Relaxed surfaces of TiCo7 (P-6m2)

Miller indices refer to the conventional cell with roughly a = 5.0 Å, c = 4.1 Å. A slab's termination, or an adsorbate's site, needn't be the most stable one. Unless it was free, the lattice is the bulk crystal's, which may come from another functional.

A (0001) slab (21 Co and 3 Ti atoms, net moment 30.5 μB), relaxed in r2SCAN with the first 8 atoms held:
24
Lattice="5.0149 0 0 -2.5075 4.3431 0 0 0 24.9212" pbc="T T F"
Ti 0 0 11.438
Co 2.507 0.003 11.438
Co 1.256 2.17 11.438
Co 3.759 2.17 11.438
Co 2.507 1.448 13.483
Co 0 1.502 13.483
Co -1.207 3.592 13.483
Co 1.207 3.592 13.483
Ti 0 0 6.974
Co 2.507 0.004 7.434
Co 1.257 2.17 7.434
Co 3.758 2.17 7.434
Co 0 1.456 9.324
Co -1.247 3.615 9.324
Co 1.247 3.615 9.324
Co 2.507 1.448 9.486
Ti 0 0 15.578
Co -1.247 2.175 15.566
Co 1.247 2.175 15.566
Co 0 4.335 15.566
Co 2.507 1.448 17.434
Co 0 1.466 17.564
Co -1.238 3.61 17.564
Co 1.238 3.61 17.564

A (10-10) slab (21 Co and 3 Ti atoms, net moment 30.4 μB), relaxed in r2SCAN with the first 8 atoms held:
24
Lattice="4.0885 0 0 0 5.0149 0 0 0 26.2843" pbc="T T F"
Co 0 0 11.693
Ti 0 2.507 11.696
Co 2.044 1.207 12.447
Co 2.044 3.808 12.447
Co 0 1.256 13.869
Co 0 3.759 13.869
Co 2.044 0 14.537
Co 2.044 2.507 14.591
Ti 0 0 7.134
Co 0 2.507 7.55
Co 2.044 1.266 8.079
Co 2.044 3.749 8.079
Co 0 1.184 9.488
Co 0 3.831 9.488
Co 2.044 2.507 10.151
Co 2.044 0 10.296
Co 0 2.507 16.035
Ti 0 0 16.07
Co 2.044 1.314 16.767
Co 2.044 3.701 16.767
Co 0 1.297 18.273
Co 0 3.718 18.273
Co 2.044 0 18.691
Co 2.044 2.507 18.824

A (20-21) slab (42 Co and 6 Ti atoms, net moment 63 μB), relaxed in r2SCAN with the first 16 atoms held:
48
Lattice="5.0149 0 0 2.5075 9.2588 0 0 0 24.658" pbc="T T F"
Co 2.507 7.694 11.186
Co 5.015 7.669 11.234
Co 1.207 3.027 11.258
Co 3.808 3.027 11.258
Co 1.256 0.554 11.555
Co 3.759 0.554 11.555
Ti 2.507 5.184 11.553
Co 5.015 5.186 11.551
Co 5.015 2.046 13.103
Co 2.507 2.021 13.152
Co 3.808 6.637 13.176
Co 6.221 6.637 13.176
Co 1.256 4.165 13.472
Co 3.759 4.165 13.472
Ti 2.507 8.795 13.471
Co 5.015 8.796 13.469
Ti 4.766 7.46 7.345
Co 3.184 5.082 7.416
Co 0.506 0.508 7.488
Co 3.042 0.594 7.491
Co 1.478 2.753 7.506
Co 5.743 5.075 7.545
Co 4.018 2.812 7.634
Co 2.305 7.361 7.693
Co 2.275 4.102 9.304
Co 3.838 8.633 9.34
Co 4.8 4.061 9.424
Co 3.788 6.241 9.443
Co 6.379 8.688 9.361
Co 6.216 6.325 9.539
Co 4.988 1.6 9.553
Ti 2.48 1.661 9.633
Co 2.525 5.611 14.974
Co 1.279 0.991 15.091
Co 3.693 0.954 15.09
Co 5.025 5.69 15.114
Ti 4.963 3.062 15.312
Co 2.457 3.177 15.381
Co 3.838 7.786 15.452
Co 6.267 7.758 15.451
Co 2.465 0.112 16.929
Co 7.5 9.185 16.927
Co 1.393 4.581 16.974
Co 3.951 4.613 16.992
Co 2.667 6.586 17.114
Co 3.449 2.256 17.294
Co 0.96 2.209 17.365
Ti 5.191 7.02 17.552

A (11-20) slab (35 Co and 5 Ti atoms, net moment 51.5 μB), relaxed in r2SCAN:
40
Lattice="4.0885 0 0 0 8.6861 0 0 0 27.2422" pbc="T T F"
Co 2.044 5.128 7.502
Co 0 6.407 7.586
Ti 0 0.24 8.406
Co 0 4.256 8.547
Co 2.044 7.248 8.576
Co 2.044 2.927 8.858
Co 2.044 0.651 9.814
Co 0 2.147 9.826
Co 2.044 5.159 9.817
Co 0 6.621 9.872
Co 0 0.019 11.016
Ti 0 4.337 11.103
Co 2.044 7.213 11.149
Co 2.044 2.79 11.169
Co 2.044 0.697 12.293
Co 0 2.16 12.367
Co 2.044 5.07 12.427
Co 0 6.505 12.361
Co 2.044 2.847 13.621
Co 0 4.31 13.621
Co 2.044 7.156 13.621
Ti 0 8.679 13.621
Co 2.044 5.07 14.815
Co 2.044 0.697 14.949
Co 0 2.16 14.875
Co 0 6.505 14.881
Co 2.044 2.79 16.073
Ti 0 4.337 16.14
Co 2.044 7.213 16.093
Co 0 0.019 16.227
Co 2.044 0.651 17.428
Co 0 2.147 17.416
Co 2.044 5.159 17.425
Co 0 6.621 17.37
Co 2.044 2.927 18.385
Co 0 4.256 18.695
Co 2.044 7.248 18.667
Ti 0 0.24 18.836
Co 2.044 5.128 19.74
Co 0 6.407 19.656
